Relaxed structures: P63/mmc NbSe2(0001) on P63/mmc Be(10-11)

7 cells of NbSe2(0001) on 8 of Be(10-11), with [1-540] along [1-210]; the film is strained by +2.6% and −1.4% in the plane and −0.3% along its normal. The learned potential PET-MAD placed the film on the substrate, for up to three pairs of terminations. DFT then relaxed up to 6 Å on each side of the interface, with the rest of the substrate held and the rest of the film rigid, and the same atoms of each slab alone.

The interface (96 Be, 14 Nb and 28 Se atoms), relaxed in r2SCAN+rVV10:
138
Lattice="9.0456 0 0 -4.5228 8.1512 0 0 0 33.6" pbc="T T F"
Be -0.004 3.939 6.624
Be 2.258 3.939 6.624
Be 4.519 3.939 6.624
Be 6.781 3.939 6.624
Be -3.396 8.015 6.624
Be -1.134 8.015 6.624
Be 1.127 8.015 6.624
Be 3.389 8.015 6.624
Be -1.136 2.094 6.855
Be 1.125 2.094 6.855
Be 3.387 2.094 6.855
Be 5.648 2.094 6.855
Be -2.267 6.169 6.855
Be -0.006 6.169 6.855
Be 2.256 6.169 6.855
Be 4.517 6.169 6.855
Be -0.003 0.81 8.27
Be 2.258 0.81 8.27
Be 4.52 0.81 8.27
Be 6.781 0.81 8.27
Be -1.134 4.886 8.27
Be 1.128 4.886 8.27
Be 3.389 4.886 8.27
Be 5.651 4.886 8.27
Be -0.002 3.002 8.615
Be 2.259 3.002 8.615
Be 4.521 3.002 8.615
Be 6.782 3.002 8.615
Be -3.395 7.077 8.615
Be -1.133 7.077 8.615
Be 1.128 7.077 8.615
Be 3.39 7.077 8.615
Be 1.128 1.723 10.006
Be 3.39 1.723 10.006
Be 5.651 1.723 10.006
Be 7.912 1.723 10.006
Be -2.264 5.799 10.006
Be -0.003 5.799 10.006
Be 2.259 5.799 10.006
Be 4.52 5.799 10.006
Be -1.132 3.923 10.31
Be 1.129 3.923 10.31
Be 3.391 3.923 10.31
Be 5.652 3.923 10.31
Be -2.263 7.999 10.31
Be -0.001 7.999 10.31
Be 2.26 7.999 10.31
Be 4.522 7.999 10.31
Be 0.007 2.645 11.698
Be 6.781 2.646 11.673
Be 2.257 2.659 11.71
Be 4.515 2.654 11.685
Be -3.396 6.737 11.701
Be -1.137 6.726 11.68
Be 1.131 6.722 11.695
Be 3.392 6.72 11.696
Be 1.128 0.782 12.014
Be 3.367 0.783 11.999
Be 5.639 0.789 12.017
Be 7.928 0.79 12.037
Be -2.285 4.864 12.011
Be 0.006 4.862 12.022
Be 2.268 4.864 12.03
Be 4.504 4.855 11.996
Be -1.157 3.559 13.302
Be 5.628 3.576 13.314
Be -0.034 7.648 13.315
Be 2.254 7.64 13.335
Be 1.162 3.584 13.388
Be 3.396 3.58 13.387
Be 4.553 7.648 13.386
Be -2.274 7.656 13.361
Be 4.496 1.707 13.678
Be 6.777 1.733 13.698
Be -1.149 5.8 13.667
Be 5.627 5.77 13.715
Be 0.016 1.705 13.753
Be 2.257 1.71 13.767
Be 1.129 5.797 13.76
Be 3.401 5.777 13.761
Be 5.63 0.399 14.902
Be 7.88 0.409 14.944
Be -2.255 4.473 14.892
Be -0.044 4.474 14.925
Be 3.424 0.426 15.021
Be 2.229 4.509 15.111
Be 1.087 0.426 15.214
Be 4.559 4.49 15.16
Be 5.678 2.63 15.31
Be -1.141 2.671 15.323
Be -2.253 6.692 15.328
Be -0.035 6.719 15.346
Be 3.447 2.601 15.371
Be 1.086 2.698 15.395
Be 4.522 6.682 15.396
Be 2.229 6.79 15.362
Se 3.927 1.682 17.409
Se 7.201 2.798 17.436
Se 1.432 3.979 17.391
Se 4.635 5.155 17.434
Se -1.233 6.379 17.371
Se 0.759 0.513 17.496
Se 2.066 7.417 17.488
Nb 2.701 0.115 19.125
Nb 5.909 1.243 19.07
Nb 0.115 2.442 19.12
Nb 3.341 3.607 19.123
Nb -2.452 4.744 19.072
Nb 0.723 5.89 19.098
Nb 4.008 7.076 19.143
Se 3.989 1.669 20.732
Se 7.187 2.808 20.717
Se 1.392 4 20.742
Se 4.653 5.144 20.737
Se -1.2 6.306 20.721
Se 2.018 7.473 20.725
Se 0.75 0.51 20.759
Se 7.815 0.954 23.7
Se 2 2.118 23.7
Se 5.231 3.283 23.7
Se -0.584 4.447 23.7
Se 2.646 5.612 23.7
Se -3.169 6.776 23.7
Se 0.062 7.94 23.7
Nb 2.634 0.186 25.341
Nb 5.864 1.35 25.341
Nb 0.049 2.515 25.341
Nb 3.28 3.679 25.341
Nb -2.535 4.843 25.341
Nb 0.695 6.008 25.341
Nb 3.926 7.172 25.341
Se 7.815 0.951 27
Se 2 2.115 27
Se 5.23 3.28 27
Se -0.585 4.444 27
Se 2.646 5.609 27
Se -3.169 6.773 27
Se 0.061 7.938 27

The strained slab of P63/mmc NbSe2(0001) alone (14 Nb and 28 Se atoms), relaxed in r2SCAN+rVV10:
42
Lattice="9.0456 0 0 -4.5228 8.1512 0 0 0 23.04" pbc="T T F"
Se 0.718 0.525 6.715
Se 3.949 1.69 6.715
Se 7.18 2.854 6.715
Se 1.365 4.018 6.715
Se 4.595 5.183 6.715
Se -1.22 6.347 6.715
Se 2.011 7.512 6.715
Nb 2.674 0.112 8.383
Nb 5.905 1.277 8.383
Nb 0.09 2.441 8.383
Nb 3.321 3.606 8.383
Nb -2.494 4.77 8.383
Nb 0.736 5.934 8.383
Nb 3.967 7.099 8.383
Se 0.724 0.516 10.029
Se 3.955 1.68 10.029
Se 7.185 2.845 10.029
Se 1.37 4.009 10.029
Se 4.601 5.173 10.029
Se -1.214 6.338 10.029
Se 2.016 7.502 10.029
Se 7.813 0.886 12.989
Se 1.998 2.051 12.989
Se 5.229 3.215 12.989
Se -0.586 4.38 12.989
Se 2.644 5.544 12.989
Se -3.171 6.709 12.989
Se 0.06 7.873 12.989
Nb 2.631 0.118 14.63
Nb 5.862 1.283 14.63
Nb 0.047 2.447 14.63
Nb 3.277 3.612 14.63
Nb -2.538 4.776 14.63
Nb 0.693 5.941 14.63
Nb 3.923 7.105 14.63
Se 7.812 0.884 16.289
Se 1.997 2.048 16.289
Se 5.228 3.213 16.289
Se -0.587 4.377 16.289
Se 2.643 5.542 16.289
Se -3.172 6.706 16.289
Se 0.059 7.87 16.289
